Relaxed structures from a DFT study of N at the coincidence interface of Ru(0001) with N-terminated WC-type TaN(0001)

They can include metastable forms and reference structures, such as a clean host or a free molecule. Learned potentials proposed many of the starting structures, and made any amorphous part.

A periodic cell (N53Ru95Ta39), relaxed in r2SCAN with the first 42 atoms held:
187
Lattice="10.8172 0 0 -5.4086 9.368 0 -5.4086 3.1227 22.3276" pbc="T T T"
Ta 5.382 3.135 19.034
Ta -2.513 3.827 19.01
Ta 0.411 4.533 19.034
Ta 3.305 5.283 19.022
Ta -4.585 6.02 19.01
Ta -1.65 6.718 19.01
Ta 1.244 7.453 19.029
Ta -6.669 8.159 19.029
Ta -3.723 8.896 19.034
Ta -0.824 9.621 19.022
Ta -8.732 10.321 19.029
Ta -5.82 11.028 19.022
Ta -2.916 11.767 19.061
N -2.916 5.522 20.111
N -0.888 3.342 20.158
N -5.817 4.856 20.158
N -0.02 6.228 20.165
N -4.975 7.676 20.165
N -2.042 8.367 20.158
N -9.161 12.029 20.165
N 2.049 4.13 20.273
N 2.893 6.957 20.268
N 0.831 9.142 20.268
N -7.063 9.834 20.268
N -4.194 10.517 20.273
N -1.194 11.285 20.273
Ru 2.553 5.537 21.945
Ru -0.228 10.146 21.945
Ru -5.663 10.25 21.945
Ru 3.923 3.107 22.012
Ru 1.165 3.283 22.012
Ru -6.988 7.843 22.005
Ru 1.131 7.888 22.005
Ru -8.298 10.202 22.005
Ru -3.017 10.175 22.012
Ru -4.207 3.129 22.051
Ru -1.509 3.239 22.06
Ru -5.596 5.445 22.06
Ru -2.916 5.522 22.095
Ru -0.198 5.599 22.051
Ru -4.342 7.836 22.051
Ru -1.642 7.881 22.06
Ru -2.916 5.521 1.736
Ru -1.566 7.868 1.75
Ru -0.221 0.831 1.79
Ru 2.486 0.839 1.799
Ru 5.212 0.836 1.791
Ru 7.915 0.831 1.753
Ru -1.56 3.183 1.756
Ru 1.143 3.189 1.799
Ru 3.851 3.174 1.8
Ru 6.573 3.168 1.762
Ru -0.215 5.548 1.759
Ru 2.489 5.535 1.788
Ru 5.196 5.516 1.753
Ru -4.289 7.847 1.758
Ru 1.141 7.881 1.755
Ru 3.831 7.856 1.752
Ru -0.203 2.401 3.897
Ru 2.488 2.408 3.916
Ru 5.199 2.399 3.914
Ru 7.914 2.392 3.896
Ru -1.56 4.742 3.868
Ru 1.138 4.746 3.906
Ru 3.836 4.732 3.904
Ru 6.549 4.734 3.869
Ru -2.912 7.083 3.861
Ru -0.211 7.1 3.881
Ru 2.486 7.089 3.912
Ru 5.178 7.072 3.875
Ru -4.266 9.422 3.901
Ru -1.56 9.435 3.898
Ru 1.15 9.434 3.917
Ru 3.848 9.418 3.915
Ru 2.513 0.854 6.027
Ru -1.568 3.173 6.046
Ru -2.915 5.517 6.015
Ru -0.221 5.538 6.04
Ru 5.192 5.506 6.032
Ru -4.282 7.818 6
Ru -1.571 7.873 6.038
Ru -5.632 10.204 6.043
Ru 1.138 3.19 6.064
Ru 3.837 3.173 6.065
Ru 6.559 3.173 6.056
Ru 2.491 5.53 6.06
Ru 1.138 7.872 6.052
Ru 3.834 7.88 6.068
Ru -0.2 10.204 6.071
Ru 2.511 10.196 6.07
Ru -4.238 9.351 8.048
Ru -1.569 4.739 8.132
Ru 6.543 4.732 8.148
Ru 5.15 7.039 8.128
Ru -2.928 7.065 8.138
Ru -0.223 2.419 8.159
Ru 2.445 2.405 8.206
Ru 5.185 2.383 8.208
Ru 7.906 2.378 8.191
Ru 3.828 4.71 8.185
Ru 1.129 4.779 8.186
Ru -0.235 7.115 8.156
Ru 2.477 7.091 8.197
Ru 1.172 9.425 8.213
Ru -1.588 9.451 8.193
Ru 3.918 9.441 8.354
N -5.254 9.589 9.67
Ru 6.609 3.148 10.237
Ru -1.504 3.245 10.237
Ru 5.182 5.41 10.23
Ru -2.906 5.502 10.18
Ru -0.251 5.653 10.207
Ru -4.428 7.814 10.184
Ru -1.701 7.941 10.234
Ru 3.809 2.998 10.278
Ru 1.153 3.356 10.272
Ru 2.5 5.508 10.265
Ru 3.809 7.718 10.324
Ru 1.071 7.882 10.279
Ru -0.204 10.193 10.308
Ru -3.373 10.252 10.257
Ru 2.502 10.249 10.375
N 4.185 1.927 12.042
N 2.064 4.081 12.041
N 2.913 6.953 12.023
N 0.817 9.119 11.996
N -7.136 9.852 12.022
N 7.044 2.649 12.118
N -0.844 3.325 12.096
N 4.999 4.854 12.129
N -0.015 6.189 12.119
N -4.951 7.704 12.116
N -2.048 8.382 12.128
N -4.136 10.593 12.086
N -2.917 5.52 12.156
Ta 1.246 7.441 13.248
Ta -6.675 8.178 13.236
Ta -3.734 8.907 13.243
Ta -5.835 11.014 13.225
Ta 2.508 2.407 13.253
Ta 5.391 3.137 13.261
Ta -2.504 3.828 13.259
Ta 0.417 4.535 13.266
Ta 3.307 5.292 13.264
Ta -4.584 6.022 13.264
Ta -1.648 6.715 13.26
Ta -0.816 9.611 13.252
Ta 2.071 10.315 13.259
N -3.75 2.642 14.744
N -0.836 3.345 14.738
N 2.074 4.077 14.739
N 4.976 4.813 14.748
N 0 6.239 14.743
N 2.901 6.966 14.723
N -4.995 7.693 14.741
N -2.069 8.415 14.744
N 0.83 9.122 14.723
N -7.079 9.837 14.725
N -4.156 10.566 14.74
N -1.248 11.296 14.738
N -2.915 5.522 14.751
Ta 5.402 3.125 16.145
Ta -2.5 3.836 16.137
Ta 0.412 4.554 16.144
Ta 3.319 5.284 16.143
Ta -4.583 6.008 16.138
Ta -1.664 6.725 16.138
Ta 1.244 7.444 16.14
Ta -6.662 8.164 16.137
Ta -3.742 8.889 16.141
Ta -0.832 9.611 16.141
Ta 2.078 10.325 16.142
Ta -5.826 11.041 16.133
Ta 2.493 2.399 16.152
N -3.75 2.635 17.54
N -0.832 3.339 17.535
N 4.972 4.809 17.537
N -2.915 5.522 17.521
N 0.001 6.242 17.54
N -4.998 7.689 17.539
N -2.069 8.416 17.536
N 2.07 4.072 17.564
N 2.899 6.965 17.558
N 0.834 9.133 17.558
N -7.071 9.836 17.556
N -4.154 10.565 17.561
N -1.255 11.297 17.563

A slab (N53Ru96Ta39), relaxed in r2SCAN with the first 42 atoms held:
188
Lattice="10.8172 0 0 -5.4086 9.368 0 0 0 33.39" pbc="T T F"
Ta 4.583 0.255 13.347
Ta -0.413 1.661 13.347
Ta 8.302 3.828 13.335
Ta 3.303 5.285 13.347
Ta 6.23 6.021 13.335
Ta -1.652 6.719 13.335
Ta 7.492 0.954 13.354
Ta 2.491 2.4 13.387
Ta 5.381 3.136 13.359
Ta 0.409 4.535 13.359
Ta 1.243 7.454 13.354
Ta 4.147 8.16 13.354
Ta -3.725 8.898 13.359
N -2.918 5.523 14.436
N 7.064 2.662 14.49
N -0.89 3.343 14.483
N 4.998 4.857 14.483
N -0.022 6.229 14.49
N 5.84 7.677 14.49
N -2.044 8.369 14.483
N 9.161 0.468 14.593
N 1.214 1.15 14.598
N 4.213 1.919 14.598
N 2.047 4.132 14.598
N 2.891 6.958 14.593
N 0.83 9.143 14.593
Ru 2.39 0.808 16.337
Ru 5.179 0.779 16.27
Ru 7.926 0.835 16.33
Ru -0.256 0.883 16.27
Ru 3.921 3.108 16.337
Ru 1.163 3.284 16.337
Ru 2.551 5.538 16.27
Ru 3.827 7.844 16.33
Ru 1.129 7.889 16.33
Ru 6.608 3.131 16.376
Ru -1.511 3.24 16.385
Ru 5.219 5.446 16.385
Ru -2.918 5.523 16.42
Ru -0.2 5.601 16.376
Ru -4.344 7.837 16.376
Ru -1.644 7.882 16.385
N 9.145 0.488 6.51
N 1.241 1.208 6.515
N 4.154 1.928 6.515
N 7.064 2.648 6.506
N -0.841 3.37 6.507
N 2.074 4.09 6.515
N 4.987 4.812 6.507
N -2.919 5.531 6.499
N -0.006 6.25 6.507
N 2.907 6.973 6.51
N 5.818 7.695 6.506
N -2.087 8.412 6.507
N 0.825 9.133 6.51
Ta 4.567 0.24 7.512
Ta 7.479 0.962 7.509
Ta -0.422 1.685 7.511
Ta 2.489 2.402 7.522
Ta 5.399 3.123 7.511
Ta 8.312 3.844 7.501
Ta 0.411 4.561 7.512
Ta 3.324 5.283 7.512
Ta 6.235 6.008 7.501
Ta -1.67 6.725 7.501
Ta 1.243 7.444 7.509
Ta 4.155 8.17 7.509
Ta -3.749 8.891 7.511
N 9.148 0.476 9.092
N 1.248 1.2 9.099
N 4.151 1.922 9.099
N 7.063 2.636 9.089
N -0.834 3.356 9.09
N 2.074 4.076 9.099
N 4.981 4.8 9.09
N -2.918 5.522 9.081
N 0 6.241 9.089
N 2.905 6.964 9.092
N 5.819 7.689 9.089
N -2.083 8.41 9.09
N 0.828 9.126 9.092
Ta 4.573 0.242 10.469
Ta 7.484 0.958 10.468
Ta -0.419 1.676 10.469
Ta 2.491 2.4 10.486
Ta 5.4 3.123 10.469
Ta 8.315 3.838 10.456
Ta 0.411 4.558 10.469
Ta 3.319 5.282 10.469
Ta 6.233 6.005 10.456
Ta -1.667 6.724 10.456
Ta 1.243 7.445 10.468
Ta 4.155 8.164 10.467
Ta -3.746 8.887 10.469
N -2.918 5.523 11.846
N 9.152 0.469 11.89
N 1.253 1.196 11.896
N 4.152 1.93 11.896
N 7.067 2.638 11.869
N -0.836 3.344 11.866
N 2.067 4.074 11.896
N 4.972 4.809 11.866
N -0.003 6.244 11.869
N 2.897 6.965 11.89
N 5.817 7.686 11.869
N -2.072 8.415 11.866
N 0.832 9.134 11.89
Ru 1.14 1.634 18.404
Ru 3.83 1.613 18.411
Ru 6.532 1.605 18.417
Ru 9.248 1.621 18.407
Ru -0.199 3.957 18.438
Ru 2.506 3.954 18.404
Ru 5.186 3.952 18.437
Ru 1.162 6.295 18.412
Ru 3.847 6.306 18.406
Ru -0.212 8.639 18.412
Ru 2.492 8.645 18.388
Ru -2.921 8.659 18.438
Ru 5.192 8.67 18.411
Ru 7.895 3.959 18.453
Ru -1.559 6.297 18.452
Ru 6.551 6.309 18.451
Ru -0.212 0.85 20.541
Ru 5.19 0.83 20.529
Ru 7.901 0.84 20.535
Ru 2.5 5.515 20.541
Ru 1.141 7.857 20.534
Ru 3.848 7.864 20.529
Ru 2.483 0.842 20.57
Ru -1.563 3.184 20.56
Ru 1.148 3.184 20.568
Ru 3.844 3.172 20.57
Ru 6.555 3.174 20.563
Ru -2.912 5.52 20.572
Ru -0.209 5.526 20.561
Ru 5.203 5.519 20.558
Ru -4.274 7.862 20.558
Ru -1.567 7.856 20.562
Ru 1.142 1.617 22.718
Ru 3.844 1.618 22.711
Ru 6.552 1.616 22.707
Ru 9.25 1.614 22.708
Ru -0.21 3.959 22.711
Ru 2.495 3.959 22.718
Ru 5.196 3.958 22.691
Ru 7.9 3.957 22.715
Ru -1.56 6.304 22.716
Ru 1.142 6.307 22.711
Ru 3.842 6.304 22.696
Ru 6.548 6.304 22.703
Ru -2.914 8.646 22.69
Ru -0.208 8.644 22.704
Ru 2.493 8.643 22.678
Ru 5.194 8.646 22.699
Ru -0.214 0.838 24.834
Ru 5.197 0.837 24.783
Ru 7.899 0.84 24.849
Ru -1.564 3.177 24.84
Ru 1.143 3.177 24.845
Ru -2.914 5.52 24.84
Ru -0.209 5.522 24.842
Ru 2.491 5.521 24.834
Ru 5.195 5.528 24.833
Ru -4.276 7.859 24.833
Ru 1.135 7.864 24.849
Ru 3.851 7.858 24.829
Ru 2.498 0.841 24.855
Ru 3.843 3.171 24.855
Ru 6.552 3.172 24.852
Ru -1.557 7.865 24.852
Ru 1.157 1.617 26.895
Ru 9.241 1.616 26.894
Ru 6.629 1.662 26.948
Ru 2.499 3.947 26.895
Ru 7.895 3.946 26.891
Ru -0.209 3.96 26.884
Ru 5.199 4.028 26.874
Ru -1.553 6.314 26.89
Ru 1.136 6.316 26.894
Ru 3.847 6.303 26.882
Ru 6.548 6.302 26.881
Ru -2.976 8.609 26.875
Ru -0.21 8.553 26.95
Ru 2.555 8.608 26.872
Ru 5.196 8.642 26.882
Ru 3.768 1.662 26.954
N 5.2 0.835 27.919

A slab (N53Ru96Ta39), relaxed in r2SCAN with the first 42 atoms held:
188
Lattice="10.8172 0 0 -5.4086 9.368 0 0 0 33.39" pbc="T T F"
Ta 4.583 0.255 13.347
Ta -0.413 1.661 13.347
Ta 8.302 3.828 13.335
Ta 3.303 5.285 13.347
Ta 6.23 6.021 13.335
Ta -1.652 6.719 13.335
Ta 7.492 0.954 13.354
Ta 2.491 2.4 13.387
Ta 5.381 3.136 13.359
Ta 0.409 4.535 13.359
Ta 1.243 7.454 13.354
Ta 4.147 8.16 13.354
Ta -3.725 8.898 13.359
N -2.918 5.523 14.436
N 7.064 2.662 14.49
N -0.89 3.343 14.483
N 4.998 4.857 14.483
N -0.022 6.229 14.49
N 5.84 7.677 14.49
N -2.044 8.369 14.483
N 9.161 0.468 14.593
N 1.214 1.15 14.598
N 4.213 1.919 14.598
N 2.047 4.132 14.598
N 2.891 6.958 14.593
N 0.83 9.143 14.593
Ru 2.39 0.808 16.337
Ru 5.179 0.779 16.27
Ru 7.926 0.835 16.33
Ru -0.256 0.883 16.27
Ru 3.921 3.108 16.337
Ru 1.163 3.284 16.337
Ru 2.551 5.538 16.27
Ru 3.827 7.844 16.33
Ru 1.129 7.889 16.33
Ru 6.608 3.131 16.376
Ru -1.511 3.24 16.385
Ru 5.219 5.446 16.385
Ru -2.918 5.523 16.42
Ru -0.2 5.601 16.376
Ru -4.344 7.837 16.376
Ru -1.644 7.882 16.385
N 9.145 0.488 6.51
N 1.24 1.208 6.515
N 4.154 1.928 6.515
N 7.065 2.648 6.506
N -0.841 3.37 6.507
N 2.074 4.09 6.515
N 4.987 4.812 6.507
N -2.919 5.531 6.499
N -0.006 6.25 6.507
N 2.907 6.973 6.51
N 5.818 7.695 6.506
N -2.087 8.412 6.507
N 0.825 9.133 6.51
Ta 4.567 0.24 7.512
Ta 7.479 0.962 7.509
Ta -0.422 1.685 7.511
Ta 2.49 2.402 7.522
Ta 5.399 3.123 7.512
Ta 8.312 3.844 7.501
Ta 0.411 4.561 7.512
Ta 3.324 5.283 7.512
Ta 6.235 6.008 7.501
Ta -1.67 6.725 7.501
Ta 1.243 7.445 7.509
Ta 4.155 8.17 7.509
Ta -3.749 8.891 7.511
N 9.148 0.476 9.092
N 1.248 1.2 9.099
N 4.151 1.922 9.099
N 7.063 2.636 9.089
N -0.834 3.356 9.09
N 2.074 4.076 9.099
N 4.981 4.8 9.09
N -2.918 5.522 9.081
N -0.001 6.241 9.089
N 2.905 6.964 9.092
N 5.819 7.689 9.089
N -2.083 8.41 9.09
N 0.828 9.126 9.092
Ta 4.573 0.242 10.469
Ta 7.484 0.959 10.467
Ta -0.419 1.676 10.469
Ta 2.491 2.4 10.486
Ta 5.4 3.122 10.469
Ta 8.315 3.838 10.456
Ta 0.411 4.558 10.469
Ta 3.319 5.282 10.469
Ta 6.233 6.005 10.456
Ta -1.667 6.724 10.456
Ta 1.242 7.445 10.468
Ta 4.155 8.164 10.467
Ta -3.746 8.887 10.469
N -2.918 5.522 11.846
N 9.152 0.469 11.89
N 1.253 1.196 11.896
N 4.152 1.93 11.896
N 7.067 2.638 11.869
N -0.836 3.344 11.866
N 2.068 4.074 11.896
N 4.972 4.809 11.866
N -0.003 6.244 11.869
N 2.897 6.965 11.89
N 5.817 7.686 11.869
N -2.072 8.415 11.866
N 0.832 9.134 11.89
Ru 1.137 1.634 18.405
Ru 3.831 1.611 18.405
Ru 6.528 1.605 18.414
Ru 9.248 1.62 18.408
Ru -0.201 3.958 18.441
Ru 2.505 3.956 18.405
Ru 5.185 3.951 18.438
Ru 1.161 6.294 18.413
Ru 3.845 6.307 18.405
Ru 6.55 6.31 18.449
Ru -0.213 8.642 18.408
Ru 2.491 8.645 18.391
Ru -2.92 8.659 18.438
Ru 5.19 8.672 18.41
Ru 7.893 3.959 18.451
Ru -1.56 6.299 18.451
Ru -0.216 0.849 20.546
Ru 5.192 0.83 20.546
Ru 7.893 0.838 20.534
Ru 2.499 5.519 20.545
Ru 1.139 7.865 20.535
Ru 3.845 7.868 20.529
Ru 2.485 0.843 20.567
Ru -1.565 3.184 20.561
Ru 1.146 3.186 20.564
Ru 3.844 3.169 20.568
Ru 6.551 3.172 20.558
Ru -2.915 5.522 20.568
Ru -0.209 5.528 20.562
Ru 5.199 5.518 20.554
Ru -4.277 7.866 20.555
Ru -1.568 7.862 20.557
Ru 1.138 1.618 22.71
Ru 3.845 1.617 22.72
Ru 6.548 1.615 22.725
Ru 9.246 1.614 22.711
Ru -0.214 3.962 22.704
Ru 2.492 3.964 22.71
Ru 5.19 3.962 22.694
Ru 7.901 3.961 22.698
Ru -1.563 6.302 22.7
Ru 1.14 6.31 22.715
Ru 3.839 6.304 22.689
Ru 6.545 6.306 22.699
Ru -0.209 8.649 22.721
Ru 2.488 8.646 22.714
Ru 5.193 8.649 22.694
Ru -2.921 8.651 22.694
Ru -0.218 0.836 24.831
Ru 2.489 0.835 24.838
Ru 5.196 0.837 24.843
Ru 7.895 0.837 24.845
Ru -1.569 3.181 24.833
Ru 1.137 3.181 24.834
Ru 3.844 3.181 24.838
Ru 6.546 3.189 24.82
Ru -2.919 5.522 24.834
Ru -0.216 5.524 24.834
Ru 2.492 5.527 24.831
Ru 5.189 5.522 24.831
Ru -4.273 7.868 24.832
Ru -1.575 7.863 24.819
Ru 1.137 7.869 24.845
Ru 3.849 7.859 24.816
Ru 1.137 1.623 26.881
Ru 3.782 1.655 26.896
Ru 9.309 1.652 26.891
Ru 5.203 3.943 26.875
Ru 7.888 3.942 26.873
Ru -0.211 3.962 26.877
Ru 2.486 3.96 26.88
Ru 1.138 6.238 26.891
Ru -1.553 6.323 26.873
Ru 3.832 6.321 26.875
Ru 6.545 6.303 26.87
Ru -2.9 8.648 26.875
Ru 5.172 8.647 26.874
Ru 6.544 1.742 27.002
Ru -0.319 8.582 27.002
Ru 2.594 8.586 26.996
N 6.544 0.06 27.895

A slab (N53Ru95Ta39), relaxed in r2SCAN with the first 42 atoms held:
187
Lattice="10.8172 0 0 -5.4086 9.368 0 0 0 33.39" pbc="T T F"
Ta 4.583 0.255 13.347
Ta -0.413 1.661 13.347
Ta 8.302 3.828 13.335
Ta 3.303 5.285 13.347
Ta 6.23 6.021 13.335
Ta -1.652 6.719 13.335
Ta 7.492 0.954 13.354
Ta 2.491 2.4 13.387
Ta 5.381 3.136 13.359
Ta 0.409 4.535 13.359
Ta 1.243 7.454 13.354
Ta 4.147 8.16 13.354
Ta -3.725 8.898 13.359
N -2.918 5.523 14.436
N 7.064 2.662 14.49
N -0.89 3.343 14.483
N 4.998 4.857 14.483
N -0.022 6.229 14.49
N 5.84 7.677 14.49
N -2.044 8.369 14.483
N 9.161 0.468 14.593
N 1.214 1.15 14.598
N 4.213 1.919 14.598
N 2.047 4.132 14.598
N 2.891 6.958 14.593
N 0.83 9.143 14.593
Ru 2.39 0.808 16.337
Ru 5.179 0.779 16.27
Ru 7.926 0.835 16.33
Ru -0.256 0.883 16.27
Ru 3.921 3.108 16.337
Ru 1.163 3.284 16.337
Ru 2.551 5.538 16.27
Ru 3.827 7.844 16.33
Ru 1.129 7.889 16.33
Ru 6.608 3.131 16.376
Ru -1.511 3.24 16.385
Ru 5.219 5.446 16.385
Ru -2.918 5.523 16.42
Ru -0.2 5.601 16.376
Ru -4.344 7.837 16.376
Ru -1.644 7.882 16.385
N 9.145 0.488 6.51
N 1.241 1.208 6.515
N 4.154 1.928 6.515
N 7.064 2.648 6.507
N -0.841 3.37 6.507
N 2.074 4.09 6.515
N 4.987 4.812 6.507
N -2.919 5.531 6.499
N -0.006 6.25 6.507
N 2.907 6.973 6.511
N 5.818 7.695 6.507
N -2.087 8.412 6.507
N 0.825 9.133 6.511
Ta 4.567 0.24 7.512
Ta 7.479 0.961 7.509
Ta -0.422 1.685 7.512
Ta 2.49 2.402 7.523
Ta 5.399 3.123 7.512
Ta 8.312 3.844 7.501
Ta 0.411 4.561 7.512
Ta 3.324 5.283 7.512
Ta 6.235 6.007 7.501
Ta -1.67 6.725 7.501
Ta 1.243 7.444 7.509
Ta 4.155 8.17 7.509
Ta -3.749 8.891 7.512
N 9.148 0.476 9.092
N 1.248 1.2 9.1
N 4.152 1.922 9.1
N 7.063 2.636 9.089
N -0.834 3.356 9.09
N 2.074 4.076 9.1
N 4.981 4.8 9.09
N -2.918 5.522 9.081
N 0 6.241 9.089
N 2.905 6.964 9.092
N 5.819 7.689 9.089
N -2.083 8.41 9.09
N 0.828 9.126 9.092
Ta 4.573 0.242 10.469
Ta 7.484 0.958 10.468
Ta -0.419 1.676 10.469
Ta 2.491 2.4 10.486
Ta 5.4 3.122 10.469
Ta 8.315 3.838 10.456
Ta 0.411 4.558 10.469
Ta 3.319 5.282 10.469
Ta 6.233 6.005 10.456
Ta -1.667 6.724 10.456
Ta 1.243 7.445 10.468
Ta 4.155 8.164 10.468
Ta -3.746 8.887 10.469
N -2.918 5.522 11.846
N 9.152 0.469 11.89
N 1.253 1.197 11.896
N 4.152 1.93 11.896
N 7.067 2.638 11.869
N -0.836 3.344 11.866
N 2.068 4.074 11.896
N 4.972 4.809 11.866
N -0.003 6.244 11.869
N 2.897 6.965 11.89
N 5.817 7.686 11.869
N -2.072 8.415 11.866
N 0.832 9.134 11.89
Ru 1.136 1.632 18.404
Ru 3.831 1.609 18.404
Ru 6.526 1.602 18.413
Ru 9.247 1.618 18.408
Ru -0.201 3.954 18.442
Ru 2.504 3.953 18.404
Ru 5.183 3.951 18.442
Ru 1.162 6.293 18.411
Ru 3.845 6.304 18.405
Ru -0.214 8.639 18.407
Ru 2.49 8.643 18.389
Ru -2.921 8.656 18.44
Ru 5.191 8.668 18.412
Ru 7.892 3.958 18.453
Ru -1.561 6.297 18.454
Ru 6.549 6.309 18.454
Ru -0.22 0.844 20.544
Ru 5.189 0.826 20.543
Ru 7.895 0.834 20.521
Ru 2.499 5.516 20.545
Ru 1.139 7.855 20.532
Ru 3.842 7.861 20.533
Ru 2.481 0.837 20.567
Ru -1.565 3.179 20.553
Ru 1.143 3.184 20.567
Ru 3.843 3.168 20.567
Ru 6.546 3.169 20.554
Ru -2.919 5.521 20.568
Ru -0.21 5.522 20.552
Ru 5.198 5.516 20.551
Ru -4.279 7.857 20.561
Ru -1.57 7.854 20.561
Ru 1.132 1.614 22.703
Ru 3.846 1.614 22.702
Ru 6.552 1.612 22.712
Ru 9.242 1.612 22.711
Ru -0.221 3.957 22.713
Ru 2.488 3.954 22.707
Ru 5.197 3.958 22.712
Ru 7.897 3.951 22.686
Ru -1.564 6.291 22.718
Ru 1.132 6.295 22.705
Ru 3.844 6.295 22.702
Ru 6.543 6.292 22.717
Ru -2.921 8.636 22.697
Ru -0.214 8.641 22.699
Ru 2.488 8.646 22.692
Ru 5.191 8.64 22.701
Ru -0.223 0.832 24.831
Ru 2.487 0.83 24.812
Ru 5.197 0.831 24.832
Ru 1.132 3.175 24.837
Ru 3.843 3.173 24.837
Ru 2.487 5.518 24.832
Ru -4.275 7.852 24.836
Ru -1.568 7.852 24.834
Ru 1.14 7.854 24.833
Ru 3.834 7.853 24.833
Ru 7.896 0.818 24.856
Ru -1.55 3.16 24.855
Ru 6.524 3.16 24.854
Ru -2.922 5.534 24.859
Ru -0.207 5.518 24.86
Ru 5.181 5.518 24.859
N 7.894 3.947 26.022
Ru 6.482 1.518 26.907
Ru 9.314 1.519 26.907
Ru 1.142 1.608 26.871
Ru 3.835 1.607 26.872
Ru -0.106 3.939 26.907
Ru 5.083 3.937 26.907
Ru 2.488 3.954 26.878
Ru 1.144 6.3 26.899
Ru 3.832 6.298 26.898
Ru -1.523 6.397 26.905
Ru 6.5 6.394 26.904
Ru -2.921 8.643 26.867
Ru -0.212 8.635 26.874
Ru 2.488 8.626 26.896
Ru 5.185 8.633 26.875
